Relaxed structures: Fm-3m Au(110) on R-3c GaF3(10-14)

3 cells of Au(110) on 1 of GaF3(10-14), with [1-1-2] along [1-210]; the film is strained by −0.3% and −4.1% in the plane and +3.8% along its normal. The learned potential PET-MAD placed the film on the substrate, for up to three pairs of terminations. DFT then relaxed up to 6 Å on each side of the interface, with the rest of the substrate held and the rest of the film rigid, and the same atoms of each slab alone.

The strained slab of Fm-3m Au(110) alone (Au24), relaxed in r2SCAN+rVV10:
24
Lattice="4.8291 0 0 0 7.1002 0 0 0 24" pbc="T T F"
Au 4.119 0.045 6.826
Au 0.899 2.412 6.826
Au 2.509 4.779 6.826
Au 1.704 0.045 8.188
Au 3.314 2.412 8.188
Au 0.095 4.779 8.188
Au 4.119 0.046 9.765
Au 0.899 2.413 9.765
Au 2.509 4.779 9.765
Au 1.704 0.047 11.233
Au 3.314 2.414 11.233
Au 0.094 4.781 11.233
Au 4.119 0.048 12.765
Au 0.899 2.415 12.765
Au 2.509 4.781 12.765
Au 1.704 0.048 14.261
Au 3.314 2.415 14.261
Au 0.094 4.782 14.261
Au 4.119 0.042 15.855
Au 0.899 2.409 15.855
Au 2.509 4.775 15.855
Au 1.706 0.041 17.23
Au 3.316 2.407 17.23
Au 0.096 4.774 17.23
